Relaxed structures from a DFT study of Ni on Ga's site at the threading edge (a-type) dislocation in GaN (P63mc)

They can include metastable forms and reference structures, such as a clean host or a free molecule. Learned potentials proposed many of the starting structures, and made any amorphous part.

The defect in the perfect supercell (Ga335N336Ni, net moment 3 μB), relaxed in r2SCAN:
672
Lattice="17.5099 -19.2996 0 20.6935 19.2996 0 0 0 10.3674" pbc="T T T"
N 17.51 -17.461 1.94
N 15.916 -14.703 1.948
N 19.104 -14.703 1.948
N 22.286 -14.704 1.949
N 11.142 -11.947 1.949
N 14.326 -11.947 1.949
N 17.51 -11.948 1.948
N 20.694 -11.947 1.949
N 23.877 -11.947 1.949
N 9.551 -9.19 1.949
N 12.734 -9.19 1.949
N 15.918 -9.191 1.949
N 19.102 -9.191 1.949
N 22.285 -9.191 1.949
N 25.469 -9.19 1.949
N 7.959 -6.433 1.949
N 11.143 -6.433 1.949
N 14.326 -6.433 1.949
N 17.51 -6.433 1.949
N 20.694 -6.433 1.949
N 23.877 -6.433 1.949
N 27.061 -6.433 1.949
N 30.245 -6.433 1.949
N 6.367 -3.676 1.949
N 9.551 -3.676 1.949
N 12.734 -3.676 1.949
N 15.918 -3.676 1.949
N 19.102 -3.676 1.949
N 22.285 -3.676 1.949
N 25.469 -3.676 1.949
N 28.653 -3.676 1.949
N 31.836 -3.676 1.949
N 1.592 -0.921 1.948
N 4.775 -0.919 1.948
N 7.959 -0.919 1.949
N 11.142 -0.919 1.949
N 14.326 -0.919 1.949
N 17.51 -0.919 1.949
N 20.694 -0.919 1.949
N 23.877 -0.919 1.949
N 27.061 -0.919 1.949
N 30.245 -0.919 1.949
N 33.428 -0.919 1.948
N 36.611 -0.922 1.948
N 3.186 1.839 1.948
N 6.367 1.838 1.949
N 9.551 1.838 1.949
N 12.734 1.838 1.949
N 15.918 1.838 1.949
N 19.102 1.838 1.949
N 22.285 1.838 1.949
N 25.469 1.838 1.949
N 28.653 1.838 1.949
N 31.836 1.838 1.949
N 35.018 1.839 1.948
N 7.959 4.595 1.949
N 11.143 4.595 1.949
N 14.326 4.595 1.949
N 17.51 4.595 1.949
N 20.694 4.595 1.949
N 23.877 4.595 1.949
N 27.061 4.595 1.949
N 30.244 4.595 1.949
N 33.428 4.595 1.949
N 9.551 7.352 1.949
N 12.735 7.352 1.949
N 15.918 7.352 1.949
N 19.102 7.352 1.949
N 22.285 7.352 1.949
N 25.469 7.352 1.949
N 28.652 7.352 1.949
N 11.143 10.109 1.949
N 14.326 10.109 1.949
N 17.51 10.109 1.949
N 20.694 10.109 1.949
N 23.877 10.109 1.949
N 27.061 10.11 1.949
N 15.918 12.867 1.949
N 19.102 12.866 1.949
N 22.285 12.866 1.949
N 25.469 12.867 1.949
N 17.51 15.623 1.949
N 20.694 15.623 1.949
N 23.877 15.623 1.949
Ga 14.326 -15.623 2.587
Ga 17.51 -15.624 2.575
Ga 20.694 -15.623 2.587
Ga 12.734 -12.866 2.587
Ga 15.918 -12.866 2.587
Ga 19.102 -12.866 2.587
Ga 22.285 -12.866 2.587
Ga 11.143 -10.109 2.587
Ga 14.326 -10.109 2.587
Ga 17.51 -10.11 2.587
Ga 20.693 -10.11 2.587
Ga 23.877 -10.109 2.587
Ga 27.061 -10.109 2.587
Ga 9.551 -7.352 2.587
Ga 12.734 -7.352 2.587
Ga 15.918 -7.353 2.587
Ga 19.102 -7.353 2.587
Ga 22.285 -7.352 2.587
Ga 25.469 -7.352 2.587
Ga 28.653 -7.352 2.587
Ga 4.775 -4.595 2.587
Ga 7.959 -4.595 2.587
Ga 11.142 -4.595 2.587
Ga 14.326 -4.595 2.587
Ga 17.51 -4.595 2.587
Ga 20.694 -4.595 2.587
Ga 23.877 -4.595 2.587
Ga 27.061 -4.595 2.587
Ga 30.245 -4.595 2.587
Ga 3.184 -1.838 2.587
Ga 6.367 -1.838 2.587
Ga 9.55 -1.838 2.587
Ga 12.734 -1.838 2.587
Ga 15.918 -1.838 2.587
Ga 19.102 -1.838 2.587
Ga 22.285 -1.838 2.587
Ga 25.469 -1.838 2.587
Ga 28.653 -1.838 2.587
Ga 31.837 -1.838 2.587
Ga 35.02 -1.838 2.587
Ga 1.591 0.919 2.575
Ga 4.776 0.919 2.587
Ga 7.959 0.919 2.587
Ga 11.142 0.919 2.587
Ga 14.326 0.919 2.587
Ga 17.51 0.919 2.587
Ga 20.694 0.919 2.587
Ga 23.877 0.919 2.587
Ga 27.061 0.919 2.587
Ga 30.245 0.919 2.587
Ga 33.428 0.919 2.587
Ga 36.613 0.92 2.575
Ga 6.367 3.676 2.587
Ga 9.551 3.676 2.587
Ga 12.734 3.676 2.587
Ga 15.918 3.676 2.587
Ga 19.102 3.676 2.587
Ga 22.285 3.676 2.587
Ga 25.469 3.676 2.587
Ga 28.653 3.676 2.587
Ga 31.836 3.676 2.587
Ga 7.959 6.433 2.587
Ga 11.143 6.433 2.587
Ga 14.326 6.433 2.587
Ga 17.51 6.433 2.587
Ga 20.694 6.433 2.587
Ga 23.877 6.433 2.587
Ga 27.061 6.433 2.587
Ga 30.244 6.433 2.587
Ga 12.735 9.19 2.587
Ga 15.918 9.19 2.587
Ga 19.102 9.19 2.587
Ga 22.285 9.19 2.587
Ga 25.469 9.19 2.587
Ga 28.652 9.19 2.587
Ga 14.326 11.947 2.587
Ga 17.51 11.947 2.587
Ga 20.694 11.947 2.587
Ga 23.877 11.947 2.587
Ga 27.061 11.948 2.587
Ga 15.918 14.705 2.587
Ga 19.102 14.704 2.587
Ga 22.285 14.704 2.587
Ga 20.693 17.461 2.587
N 14.326 -15.623 4.54
N 17.51 -15.623 4.533
N 20.694 -15.623 4.54
N 12.734 -12.866 4.54
N 15.918 -12.867 4.54
N 19.102 -12.867 4.54
N 22.285 -12.866 4.54
N 11.143 -10.109 4.541
N 14.326 -10.11 4.541
N 17.51 -10.11 4.54
N 20.693 -10.11 4.541
N 23.877 -10.109 4.541
N 27.061 -10.109 4.541
N 9.551 -7.352 4.541
N 12.734 -7.352 4.541
N 15.918 -7.353 4.541
N 19.102 -7.353 4.541
N 22.285 -7.353 4.541
N 25.469 -7.352 4.541
N 28.653 -7.352 4.541
N 4.775 -4.595 4.541
N 7.959 -4.595 4.541
N 11.142 -4.595 4.541
N 14.326 -4.595 4.541
N 17.51 -4.595 4.541
N 20.694 -4.595 4.541
N 23.877 -4.595 4.541
N 27.061 -4.595 4.541
N 30.245 -4.595 4.541
N 3.183 -1.838 4.54
N 6.367 -1.838 4.54
N 9.55 -1.838 4.541
N 12.734 -1.838 4.541
N 15.918 -1.838 4.541
N 19.102 -1.838 4.541
N 22.285 -1.838 4.541
N 25.469 -1.838 4.541
N 28.653 -1.838 4.541
N 31.837 -1.838 4.54
N 35.02 -1.838 4.54
N 1.592 0.919 4.533
N 4.775 0.919 4.54
N 7.958 0.919 4.541
N 11.142 0.919 4.541
N 14.326 0.919 4.541
N 17.51 0.919 4.541
N 20.694 0.919 4.541
N 23.877 0.919 4.541
N 27.061 0.919 4.541
N 30.245 0.919 4.541
N 33.428 0.919 4.54
N 36.611 0.919 4.533
N 6.367 3.676 4.541
N 9.551 3.676 4.541
N 12.734 3.676 4.541
N 15.918 3.676 4.541
N 19.102 3.676 4.541
N 22.285 3.676 4.541
N 25.469 3.676 4.541
N 28.653 3.676 4.541
N 31.836 3.676 4.541
N 7.959 6.433 4.541
N 11.143 6.433 4.541
N 14.326 6.433 4.541
N 17.51 6.433 4.541
N 20.694 6.433 4.541
N 23.877 6.433 4.541
N 27.061 6.433 4.541
N 30.244 6.433 4.541
N 12.735 9.19 4.541
N 15.918 9.19 4.541
N 19.102 9.19 4.541
N 22.285 9.19 4.541
N 25.469 9.19 4.541
N 28.652 9.19 4.541
N 14.326 11.947 4.541
N 17.51 11.947 4.541
N 20.694 11.947 4.541
N 23.877 11.947 4.541
N 27.06 11.948 4.541
N 15.918 14.705 4.541
N 19.102 14.705 4.541
N 22.285 14.705 4.541
N 20.694 17.461 4.54
Ga 17.51 -17.461 5.169
Ga 15.919 -14.706 5.176
Ga 19.101 -14.706 5.176
Ga 22.285 -14.705 5.179
Ga 11.143 -11.947 5.179
Ga 14.326 -11.948 5.179
Ga 17.51 -11.948 5.179
Ga 20.693 -11.948 5.179
Ga 23.877 -11.948 5.179
Ga 9.551 -9.19 5.179
Ga 12.735 -9.191 5.179
Ga 15.918 -9.191 5.179
Ga 19.102 -9.191 5.179
Ga 22.285 -9.191 5.179
Ga 25.469 -9.19 5.179
Ga 7.959 -6.433 5.179
Ga 11.143 -6.433 5.179
Ga 14.326 -6.433 5.179
Ga 17.51 -6.434 5.179
Ga 20.694 -6.434 5.179
Ga 23.877 -6.433 5.179
Ga 27.061 -6.433 5.179
Ga 30.245 -6.433 5.179
Ga 6.367 -3.676 5.179
Ga 9.551 -3.676 5.179
Ga 12.734 -3.676 5.179
Ga 15.918 -3.676 5.179
Ga 19.102 -3.676 5.179
Ga 22.285 -3.676 5.179
Ga 25.469 -3.676 5.179
Ga 28.653 -3.676 5.179
Ga 31.836 -3.676 5.179
Ga 1.591 -0.918 5.176
Ga 4.775 -0.919 5.179
Ga 7.959 -0.919 5.179
Ga 11.142 -0.919 5.179
Ga 14.326 -0.919 5.179
Ga 17.51 -0.919 5.179
Ga 20.694 -0.919 5.179
Ga 23.877 -0.919 5.179
Ga 27.061 -0.919 5.179
Ga 30.245 -0.919 5.179
Ga 33.428 -0.919 5.179
Ga 36.612 -0.918 5.176
Ga 3.182 1.838 5.177
Ga 6.367 1.838 5.179
Ga 9.55 1.838 5.179
Ga 12.734 1.838 5.179
Ga 15.918 1.838 5.179
Ga 19.102 1.838 5.179
Ga 22.285 1.838 5.179
Ga 25.469 1.838 5.179
Ga 28.653 1.838 5.179
Ga 31.837 1.838 5.179
Ga 35.021 1.838 5.176
Ga 7.959 4.595 5.179
Ga 11.143 4.595 5.179
Ga 14.326 4.595 5.179
Ga 17.51 4.595 5.179
Ga 20.694 4.595 5.179
Ga 23.877 4.595 5.179
Ga 27.061 4.595 5.179
Ga 30.244 4.595 5.179
Ga 33.428 4.595 5.179
Ga 9.551 7.352 5.179
Ga 12.734 7.352 5.179
Ga 15.918 7.352 5.179
Ga 19.102 7.352 5.179
Ga 22.285 7.352 5.179
Ga 25.469 7.352 5.179
Ga 28.652 7.352 5.179
Ga 11.143 10.109 5.179
Ga 14.326 10.109 5.179
Ga 17.51 10.109 5.179
Ga 20.694 10.109 5.179
Ga 23.877 10.109 5.179
Ga 27.061 10.11 5.179
Ga 15.918 12.867 5.179
Ga 19.102 12.867 5.179
Ga 22.285 12.867 5.179
Ga 25.469 12.867 5.179
Ga 17.51 15.624 5.179
Ga 20.694 15.623 5.179
Ga 23.877 15.624 5.179
N 17.51 -17.462 7.121
N 15.919 -14.707 7.131
N 19.101 -14.707 7.131
N 22.285 -14.705 7.132
N 11.143 -11.947 7.132
N 14.327 -11.949 7.133
N 17.51 -11.949 7.132
N 20.693 -11.949 7.133
N 23.877 -11.948 7.132
N 9.551 -9.19 7.133
N 12.735 -9.191 7.133
N 15.918 -9.191 7.133
N 19.102 -9.191 7.133
N 22.285 -9.191 7.133
N 25.469 -9.19 7.133
N 7.959 -6.433 7.133
N 11.143 -6.433 7.133
N 14.326 -6.434 7.133
N 17.51 -6.434 7.133
N 20.693 -6.434 7.133
N 23.877 -6.434 7.133
N 27.061 -6.433 7.133
N 30.245 -6.433 7.133
N 6.367 -3.676 7.133
N 9.551 -3.676 7.133
N 12.734 -3.676 7.133
N 15.918 -3.676 7.133
N 19.102 -3.677 7.133
N 22.285 -3.676 7.133
N 25.469 -3.676 7.133
N 28.653 -3.676 7.133
N 31.837 -3.676 7.133
N 1.59 -0.917 7.131
N 4.774 -0.918 7.133
N 7.958 -0.919 7.133
N 11.142 -0.919 7.133
N 14.326 -0.919 7.133
N 17.51 -0.919 7.133
N 20.694 -0.919 7.133
N 23.877 -0.919 7.133
N 27.061 -0.919 7.133
N 30.245 -0.919 7.133
N 33.429 -0.918 7.132
N 36.613 -0.917 7.131
N 3.181 1.838 7.131
N 6.366 1.838 7.133
N 9.55 1.838 7.133
N 12.734 1.838 7.133
N 15.918 1.838 7.133
N 19.102 1.838 7.133
N 22.285 1.838 7.133
N 25.469 1.838 7.133
N 28.653 1.838 7.133
N 31.838 1.838 7.133
N 35.022 1.838 7.131
N 7.959 4.595 7.132
N 11.143 4.595 7.133
N 14.326 4.595 7.133
N 17.51 4.595 7.133
N 20.694 4.595 7.133
N 23.877 4.595 7.133
N 27.061 4.595 7.133
N 30.244 4.595 7.132
N 33.428 4.595 7.132
N 9.551 7.352 7.133
N 12.735 7.352 7.133
N 15.918 7.352 7.133
N 19.102 7.352 7.133
N 22.285 7.352 7.133
N 25.469 7.352 7.133
N 28.652 7.352 7.133
N 11.143 10.109 7.133
N 14.326 10.11 7.133
N 17.51 10.109 7.133
N 20.694 10.109 7.133
N 23.877 10.109 7.133
N 27.061 10.11 7.133
N 15.918 12.867 7.133
N 19.102 12.867 7.133
N 22.285 12.867 7.133
N 25.469 12.867 7.133
N 17.511 15.625 7.133
N 20.694 15.624 7.132
N 23.876 15.625 7.133
Ga 14.327 -15.624 7.77
Ga 17.51 -15.63 7.771
Ga 20.693 -15.624 7.77
Ga 12.735 -12.867 7.771
Ga 15.919 -12.869 7.771
Ga 19.101 -12.869 7.771
Ga 22.285 -12.867 7.771
Ga 11.143 -10.109 7.771
Ga 14.327 -10.11 7.771
Ga 17.51 -10.111 7.771
Ga 20.693 -10.11 7.771
Ga 23.877 -10.11 7.771
Ga 27.061 -10.109 7.771
Ga 9.551 -7.352 7.771
Ga 12.735 -7.353 7.771
Ga 15.918 -7.353 7.771
Ga 19.102 -7.353 7.771
Ga 22.285 -7.353 7.771
Ga 25.469 -7.352 7.771
Ga 28.653 -7.352 7.771
Ga 4.775 -4.594 7.771
Ga 7.958 -4.595 7.771
Ga 11.142 -4.595 7.771
Ga 14.326 -4.595 7.771
Ga 17.51 -4.596 7.771
Ga 20.694 -4.596 7.771
Ga 23.877 -4.595 7.771
Ga 27.061 -4.595 7.771
Ga 30.245 -4.595 7.771
Ga 3.182 -1.836 7.771
Ga 6.366 -1.837 7.771
Ga 9.55 -1.838 7.771
Ga 12.734 -1.838 7.771
Ga 15.918 -1.838 7.771
Ga 19.102 -1.838 7.771
Ga 22.285 -1.838 7.771
Ga 25.469 -1.838 7.771
Ga 28.653 -1.838 7.771
Ga 31.837 -1.837 7.771
Ga 35.022 -1.836 7.771
Ga 1.586 0.922 7.771
Ga 4.773 0.92 7.771
Ga 7.958 0.919 7.771
Ga 11.142 0.919 7.771
Ga 14.326 0.919 7.771
Ga 17.51 0.919 7.771
Ga 20.694 0.919 7.771
Ga 23.877 0.919 7.771
Ga 27.061 0.919 7.771
Ga 30.246 0.919 7.771
Ga 33.431 0.92 7.771
Ga 36.617 0.923 7.77
Ga 6.367 3.676 7.771
Ga 9.551 3.676 7.771
Ga 12.734 3.676 7.771
Ga 15.918 3.676 7.771
Ga 19.102 3.676 7.771
Ga 22.285 3.676 7.771
Ga 25.469 3.676 7.771
Ga 28.653 3.676 7.771
Ga 31.836 3.676 7.771
Ga 7.959 6.433 7.771
Ga 11.143 6.433 7.771
Ga 14.326 6.433 7.771
Ga 17.51 6.433 7.771
Ga 20.694 6.433 7.771
Ga 23.877 6.433 7.771
Ga 27.061 6.433 7.771
Ga 30.244 6.433 7.771
Ga 12.735 9.19 7.771
Ga 15.918 9.19 7.771
Ga 19.102 9.19 7.771
Ga 22.285 9.19 7.771
Ga 25.469 9.19 7.771
Ga 28.652 9.191 7.771
Ga 14.327 11.948 7.771
Ga 17.51 11.948 7.771
Ga 20.694 11.947 7.771
Ga 23.877 11.948 7.771
Ga 27.06 11.948 7.771
Ga 15.919 14.705 7.771
Ga 19.102 14.705 7.771
Ga 22.285 14.705 7.771
Ga 20.694 17.462 7.77
N 14.324 -15.622 9.723
N 17.51 -15.625 9.723
N 20.695 -15.622 9.723
N 12.734 -12.866 9.724
N 15.918 -12.87 9.724
N 19.101 -12.87 9.724
N 22.286 -12.866 9.724
N 11.142 -10.109 9.724
N 14.327 -10.111 9.724
N 17.51 -10.111 9.724
N 20.693 -10.111 9.724
N 23.877 -10.109 9.724
N 27.061 -10.109 9.724
N 9.551 -7.352 9.724
N 12.734 -7.353 9.724
N 15.918 -7.353 9.724
N 19.102 -7.353 9.724
N 22.285 -7.353 9.724
N 25.469 -7.352 9.724
N 28.653 -7.352 9.724
N 4.774 -4.594 9.724
N 7.958 -4.595 9.724
N 11.142 -4.595 9.724
N 14.326 -4.596 9.724
N 17.51 -4.596 9.724
N 20.694 -4.596 9.724
N 23.877 -4.595 9.724
N 27.061 -4.595 9.724
N 30.245 -4.595 9.724
N 3.18 -1.835 9.724
N 6.365 -1.837 9.725
N 9.55 -1.838 9.724
N 12.734 -1.838 9.724
N 15.918 -1.838 9.724
N 19.102 -1.838 9.724
N 22.285 -1.838 9.724
N 25.469 -1.838 9.724
N 28.653 -1.838 9.724
N 31.838 -1.837 9.725
N 35.023 -1.836 9.724
N 1.59 0.92 9.723
N 4.772 0.921 9.724
N 7.957 0.919 9.724
N 11.142 0.919 9.724
N 14.326 0.919 9.724
N 17.51 0.919 9.724
N 20.694 0.919 9.724
N 23.877 0.919 9.724
N 27.061 0.919 9.724
N 30.246 0.919 9.724
N 33.432 0.921 9.724
N 36.613 0.92 9.723
N 6.367 3.676 9.724
N 9.551 3.676 9.724
N 12.734 3.676 9.724
N 15.918 3.676 9.724
N 19.102 3.676 9.724
N 22.285 3.676 9.724
N 25.469 3.676 9.724
N 28.653 3.676 9.724
N 31.836 3.676 9.724
N 7.959 6.433 9.724
N 11.143 6.433 9.724
N 14.326 6.433 9.724
N 17.51 6.433 9.724
N 20.694 6.433 9.724
N 23.877 6.433 9.724
N 27.061 6.433 9.724
N 30.244 6.433 9.724
N 12.735 9.191 9.724
N 15.918 9.19 9.724
N 19.102 9.19 9.724
N 22.285 9.19 9.724
N 25.469 9.19 9.724
N 28.652 9.191 9.724
N 14.327 11.948 9.724
N 17.51 11.947 9.724
N 20.694 11.947 9.724
N 23.877 11.947 9.724
N 27.06 11.948 9.724
N 15.919 14.706 9.724
N 19.102 14.704 9.724
N 22.285 14.704 9.724
N 20.694 17.459 9.723
Ni 17.51 -17.461 10.355
Ga 15.917 -14.712 10.365
Ga 19.103 -14.712 10.365
Ga 22.286 -14.704 10.363
Ga 17.51 -11.951 10.363
Ga 11.142 -11.947 10.363
Ga 14.327 -11.95 10.363
Ga 20.693 -11.95 10.363
Ga 23.877 -11.947 10.363
Ga 9.551 -9.19 10.363
Ga 12.735 -9.191 10.363
Ga 15.918 -9.192 10.363
Ga 19.101 -9.192 10.363
Ga 22.285 -9.191 10.363
Ga 25.469 -9.19 10.363
Ga 7.959 -6.433 10.363
Ga 11.143 -6.433 10.363
Ga 14.326 -6.434 10.363
Ga 17.51 -6.434 10.363
Ga 20.693 -6.434 10.363
Ga 23.877 -6.434 10.363
Ga 27.061 -6.433 10.363
Ga 30.245 -6.433 10.363
Ga 6.366 -3.675 10.363
Ga 9.55 -3.676 10.363
Ga 12.734 -3.676 10.363
Ga 15.918 -3.676 10.363
Ga 19.102 -3.677 10.363
Ga 22.285 -3.676 10.363
Ga 25.469 -3.676 10.363
Ga 28.653 -3.676 10.363
Ga 31.837 -3.675 10.363
Ga 1.584 -0.917 10.365
Ga 4.773 -0.917 10.363
Ga 7.958 -0.919 10.363
Ga 11.142 -0.919 10.363
Ga 14.326 -0.919 10.363
Ga 17.51 -0.919 10.363
Ga 20.694 -0.919 10.363
Ga 23.877 -0.919 10.363
Ga 27.061 -0.919 10.363
Ga 30.246 -0.919 10.363
Ga 33.431 -0.917 10.363
Ga 36.619 -0.916 10.365
Ga 3.177 1.843 10.365
Ga 6.365 1.839 10.363
Ga 9.55 1.838 10.363
Ga 12.734 1.838 10.363
Ga 15.918 1.838 10.363
Ga 19.102 1.838 10.363
Ga 22.285 1.838 10.363
Ga 25.469 1.838 10.363
Ga 28.654 1.838 10.363
Ga 31.838 1.839 10.363
Ga 35.026 1.843 10.365
Ga 7.959 4.595 10.363
Ga 11.143 4.595 10.363
Ga 14.326 4.595 10.363
Ga 17.51 4.595 10.363
Ga 20.694 4.595 10.363
Ga 23.877 4.595 10.363
Ga 27.061 4.595 10.363
Ga 30.244 4.595 10.363
Ga 33.427 4.596 10.363
Ga 9.551 7.352 10.363
Ga 12.735 7.352 10.363
Ga 15.918 7.352 10.363
Ga 19.102 7.352 10.363
Ga 22.285 7.352 10.363
Ga 25.469 7.352 10.363
Ga 28.652 7.352 10.363
Ga 11.143 10.109 10.363
Ga 14.326 10.11 10.363
Ga 17.51 10.109 10.363
Ga 20.694 10.109 10.363
Ga 23.877 10.109 10.363
Ga 27.061 10.11 10.363
Ga 15.919 12.867 10.363
Ga 19.102 12.866 10.363
Ga 22.285 12.866 10.363
Ga 25.468 12.867 10.363
Ga 17.512 15.625 10.363
Ga 20.693 15.622 10.363
Ga 23.876 15.625 10.363
